Relaxed surfaces of AgTiFO2 (I4/mcm)

Miller indices refer to the conventional cell with roughly a = 5.3 Å, c = 7.9 Å. A slab's termination, or an adsorbate's site, needn't be the most stable one. Unless it was free, the lattice is the bulk crystal's, which may come from another functional.

A (101) slab (12 Ag, 12 F, 24 O and 12 Ti atoms), relaxed in r2SCAN with the first 28 atoms held:
60
Lattice="5.3547 0 0 0 9.6376 0 0 0 28.0564" pbc="T T F"
O 4.268 4.571 11.593
O 1.591 9.39 11.593
F 0 2.022 11.802
Ag 2.677 2.022 11.802
Ag 0 6.841 11.802
F 2.677 6.841 11.802
O 1.591 4.291 12.012
O 4.268 9.11 12.012
Ti 0 3.688 12.915
Ti 2.677 8.506 12.915
O 3.764 3.084 13.819
O 1.087 7.902 13.819
Ag 0 0.534 14.028
F 2.677 0.534 14.028
F 0 5.353 14.028
Ag 2.677 5.353 14.028
O 1.087 2.804 14.238
O 3.764 7.623 14.238
Ti 2.677 2.2 15.141
Ti 0 7.019 15.141
O 4.268 1.596 16.045
O 1.591 6.415 16.045
Ag 0 3.866 16.254
F 2.677 3.866 16.254
F 0 8.684 16.254
Ag 2.677 8.684 16.254
O 1.591 1.316 16.464
O 4.268 6.135 16.464
Ag 1.874 4.301 7.107
O 0.403 5.746 7.246
O 3.082 2.609 7.285
F 2.431 9.497 7.579
Ag 5.072 3.065 8.218
Ti 2.548 1.429 8.514
Ti 5.321 6.49 8.747
O 3.641 6.046 9.296
F 0.105 8.432 9.274
O 0.906 1.425 9.353
Ag 2.726 8.18 9.608
F 2.663 3.452 9.678
O 3.741 0.87 9.793
O 1.098 5.913 9.978
Ti 0.013 0.337 10.678
Ti 2.721 5.011 10.713
Ti 2.721 5.695 17.343
Ti 0.013 0.731 17.378
O 1.098 4.794 18.079
O 3.741 0.199 18.263
Ag 2.726 2.526 18.448
F 2.663 7.254 18.379
O 0.906 9.281 18.704
F 0.105 2.275 18.783
O 3.641 4.66 18.761
Ti 5.321 4.217 19.31
Ti 2.548 9.277 19.542
Ag 5.072 7.641 19.838
F 2.431 1.21 20.478
O 0.403 4.96 20.81
O 3.082 8.097 20.772
Ag 1.874 6.406 20.95

A (101) slab (6 Ag, 6 F, 12 O and 6 Ti atoms), relaxed in r2SCAN with the first 13 atoms held:
30
Lattice="5.3547 0 0 -2.6773 4.8188 0 0 0 27.847" pbc="T T F"
O -1.087 4.571 11.593
F 0 2.022 11.802
Ag 2.677 2.022 11.802
O 1.591 4.291 12.012
Ti 0 3.688 12.915
O -1.591 3.084 13.819
Ag 0 0.534 14.028
F 2.677 0.534 14.028
O 1.087 2.804 14.238
Ti 2.677 2.2 15.141
O 4.268 1.596 16.045
Ag 0 3.866 16.254
F 2.677 3.866 16.254
Ag 0.043 1.307 6.98
F 2.094 0.516 7.112
O 3.779 2.555 7.494
Ti 2.735 1.604 8.554
Ag 0.004 3.461 9.075
O 0.992 1.388 9.448
O 3.767 0.603 9.592
F 2.794 3.386 9.689
Ti 0.088 0.276 10.693
O 1.561 1.273 16.455
Ti 0.027 0.809 17.355
O 3.712 0.047 18.054
O -1.821 4.396 18.661
F 0.13 2.262 18.757
Ti -0.098 4.311 19.294
Ag 2.826 2.556 19.558
O 2.696 0.669 20.528

A (103) slab (20 Ag, 20 F, 40 O and 20 Ti atoms), relaxed in r2SCAN with the first 32 atoms held:
100
Lattice="5.3547 0 0 0 17.9517 0 0 0 26.651" pbc="T T F"
Ti 2.677 5.973 11.533
Ti 0 14.949 11.533
O 4.268 5 12.018
O 1.591 13.976 12.018
Ag 0 0.287 12.13
F 2.677 0.287 12.13
F 0 9.263 12.13
Ag 2.677 9.263 12.13
O 1.591 4.549 12.243
O 4.268 13.525 12.243
Ti 0 3.577 12.728
Ti 2.677 12.553 12.728
O 3.764 2.604 13.213
O 1.087 11.58 13.213
Ag 0 6.867 13.325
F 2.677 6.867 13.325
F 0 15.843 13.325
Ag 2.677 15.843 13.325
O 1.087 2.154 13.438
O 3.764 11.129 13.438
Ti 2.677 1.181 13.923
Ti 0 10.157 13.923
O 4.268 0.209 14.408
O 1.591 9.184 14.408
F 0 4.471 14.521
Ag 2.677 4.471 14.521
Ag 0 13.447 14.521
F 2.677 13.447 14.521
O 4.268 8.734 14.633
O 1.591 17.71 14.633
Ti 2.677 7.761 15.118
Ti 0 16.737 15.118
O 0.672 14.382 6.932
O 3.131 5.336 7.071
Ag 5.182 4.693 7.194
Ag 0.349 16.429 7.378
F 5.307 0.635 7.501
Ag 0.746 9.997 7.524
Ag 2.978 7.41 7.626
O 4.72 11.759 7.679
O 1.12 3.214 8.012
O 2.815 9.544 8.022
Ti 0.61 13.116 8.04
Ti 2.656 4.043 8.263
O 2.25 12.463 8.542
F 2.72 16.559 8.524
F 0.249 7.683 8.574
O 3.887 2.872 8.794
Ti 3.477 10.949 8.835
Ti 5.335 1.572 9.119
O 1.627 0.914 9.728
F 2.414 5.245 9.747
F 5.335 13.96 9.662
O 4.857 10.037 9.788
Ag 2.755 14.237 9.87
O 4.294 0.447 9.997
Ti 2.605 17.336 10.194
Ti 5.276 8.212 10.344
O 3.769 7.435 10.744
F 2.765 11.43 10.845
O 1.17 16.343 10.835
F 0.093 2.767 10.93
Ag 2.727 2.676 11
O 3.852 15.914 11.025
Ag 0.072 11.736 11.139
O 1.236 7.255 11.167
Ag 0.072 1.998 15.512
O 1.236 6.479 15.484
O 3.852 15.772 15.626
F 0.093 10.967 15.721
Ag 2.727 11.057 15.651
F 2.765 2.304 15.806
O 1.17 15.342 15.816
O 3.769 6.298 15.907
Ti 5.276 5.522 16.307
Ti 2.605 14.349 16.457
O 4.294 13.287 16.654
Ag 2.755 17.449 16.781
O 4.857 3.697 16.863
F 2.414 8.489 16.904
O 1.627 12.82 16.923
F 5.335 17.726 16.988
Ti 5.335 12.162 17.532
Ti 3.477 2.785 17.816
O 3.887 10.862 17.857
O 2.25 1.27 18.109
F 0.249 6.051 18.077
F 2.72 15.126 18.127
Ti 2.656 9.691 18.388
Ti 0.61 0.617 18.611
O 2.815 4.19 18.629
O 1.12 10.52 18.639
O 4.72 1.975 18.972
Ag 2.978 6.324 19.025
Ag 0.746 3.736 19.127
F 5.307 13.099 19.149
Ag 0.349 15.257 19.273
Ag 5.182 9.041 19.457
O 3.131 8.398 19.58
O 0.672 17.303 19.719

A (213) slab (24 Ag, 24 F, 48 O and 24 Ti atoms), relaxed in r2SCAN with the first 46 atoms held:
120
Lattice="11.0253 0 0 2.6006 11.6876 0 0 0 25.3982" pbc="T T F"
O 2.667 1.131 10.722
O 8.18 1.131 10.722
Ti 2.912 3.032 10.916
Ti 8.425 3.032 10.916
O 3.157 4.933 11.11
O 8.669 4.933 11.11
O 4.212 10.369 11.278
O 9.725 10.369 11.278
Ag 5.668 4.872 11.362
Ag 11.181 4.872 11.362
F 6.969 10.716 11.362
F 12.481 10.716 11.362
Ti 2.912 6.712 11.808
Ti 8.425 6.712 11.808
F 4.368 2.708 12.253
F 9.881 2.708 12.253
O 1.612 3.054 12.337
O 7.124 3.054 12.337
Ag 5.668 8.552 12.253
Ag 11.181 8.552 12.253
O 2.667 8.491 12.505
O 8.18 8.491 12.505
Ti 2.912 10.392 12.699
Ti 8.425 10.392 12.699
O 0.556 0.605 12.893
O 6.069 0.605 12.893
Ag 3.068 0.544 13.145
Ag 8.58 0.544 13.145
O 1.612 6.042 13.061
O 7.124 6.042 13.061
F 4.368 6.388 13.145
F 9.881 6.388 13.145
Ti 5.824 2.384 13.591
Ti 11.337 2.384 13.591
Ag 3.068 4.224 14.036
Ag 8.58 4.224 14.036
F 4.368 10.068 14.036
F 9.881 10.068 14.036
O 7.124 10.414 14.12
O 12.637 10.414 14.12
O 5.579 4.163 14.288
O 11.092 4.163 14.288
Ti 5.824 6.064 14.482
Ti 11.337 6.064 14.482
O 6.069 7.965 14.676
O 11.581 7.965 14.676
O 5.784 2.949 6.98
O 11.026 2.935 7.119
Ag 7.685 1.827 7.251
O 8.792 4.547 7.413
Ag 4.9 1.135 7.634
Ag 7.544 6.111 7.699
F 3.282 7.588 7.674
O 9.371 0.609 7.953
O 6.332 7.719 7.99
F 9.613 7.937 7.978
Ti 10.304 4.302 8.14
Ti 10.761 1.569 8.246
O 4.776 5.484 8.384
Ag 7.711 9.385 8.434
F 1.26 0.426 8.529
Ti 5.474 3.874 8.486
Ag 2.529 5.384 8.477
O 11.285 5.849 8.526
F 9.553 11.192 8.697
Ti 4.775 7.678 8.803
O 6.728 11.312 8.81
O 4.655 9.558 8.901
Ag 2.533 9.657 9.043
Ti 10.902 7.584 9.238
O 11.488 9.38 9.305
O 9.987 2.881 9.483
F 1.638 3.283 9.508
F 7.148 3.489 9.495
O 4.443 2.972 9.684
Ti 5.306 11.104 9.865
Ti 10.784 11.017 10.044
F 12.594 7.115 10.398
Ag 5.641 1.073 10.464
F 7.187 7.043 10.496
O 4.317 7.286 10.613
O 9.932 7.329 10.663
Ag 0.325 1.227 10.782
Ag 8.411 7.868 14.616
O 9.829 1.767 14.735
O 4.419 1.809 14.785
F 1.549 2.053 14.902
Ag 3.095 8.023 14.934
F 7.168 1.981 15
Ti 11.578 9.766 15.354
Ti 6.03 9.679 15.533
O 4.293 6.123 15.714
F 1.588 5.606 15.904
F 7.098 5.813 15.89
O 9.775 6.214 15.915
O 10.874 11.403 16.093
Ti 8.859 1.511 16.16
Ag 8.803 11.126 16.356
O 6.682 11.225 16.497
Ti 3.961 1.417 16.595
O 4.609 9.471 16.589
F 12.808 9.591 16.701
O 8.476 3.247 16.872
Ag 6.207 3.712 16.921
Ti 3.262 5.222 16.912
F 7.476 8.669 16.869
O 3.96 3.611 17.015
Ag 3.626 11.398 16.964
Ti 9 7.527 17.152
Ti 9.458 4.794 17.258
F 10.148 1.159 17.42
O 2.404 1.377 17.408
O 10.39 8.487 17.446
F 5.454 1.507 17.724
Ag 1.192 2.984 17.699
Ag 3.836 7.96 17.764
O 10.969 4.549 17.985
Ag 12.076 7.268 18.147
O 8.735 6.161 18.28
O 2.952 6.147 18.418

A (211) slab (10 Ag, 10 F, 20 O and 10 Ti atoms), relaxed in r2SCAN with the first 20 atoms held:
50
Lattice="5.5126 0 0 -2.2892 9.0826 0 0 0 25.9563" pbc="T T F"
Ti 2.912 2.501 11.042
F 4.368 3.752 11.615
Ag 0.467 8.293 11.615
O 2.979 8.529 11.723
O 1.612 3.604 11.939
Ti 0.311 5.003 12.189
O -0.989 6.402 12.439
O 3.157 1.477 12.654
Ag 0.156 1.712 12.762
F 1.767 6.253 12.762
Ti 3.223 7.504 13.336
Ag 3.068 4.214 13.91
F -0.833 8.755 13.91
O 0.067 4.449 14.017
O 1.923 8.606 14.233
Ti 2.912 0.923 14.483
O 1.612 2.322 14.733
O 3.468 6.48 14.949
F 4.368 2.174 15.057
Ag 0.467 6.715 15.057
O 2.859 3.312 6.599
Ag 1.496 1.878 7.237
Ag 4.254 1.887 7.281
O 1.512 5.77 7.701
Ti 2.816 4.566 7.886
F -1.049 5.535 7.856
O 0.157 0.576 8.062
Ti 0.306 6.575 8.945
F 1.652 7.969 9.22
O 2.815 3.774 9.488
O -1.025 7.685 9.523
Ti 5.434 0.122 9.804
O 4.171 1.429 10.181
F 1.455 1.33 10.374
O 0.641 5.623 10.366
Ag 3.16 5.946 10.505
Ti 0.396 3.389 15.629
F 1.884 4.714 16.005
O 2.622 0.416 16.418
O -0.709 4.755 16.594
Ti 3.381 5.819 16.866
Ag 0.122 0.42 16.959
O 0.52 2.501 17.228
O 2.29 7.594 17.282
Ag 2.924 2.73 17.72
Ti 0.779 8.379 17.708
F -0.617 7.112 17.837
O 2.785 5.01 18.336
Ag 0.624 4.59 18.514
F 3.199 0.296 19.202
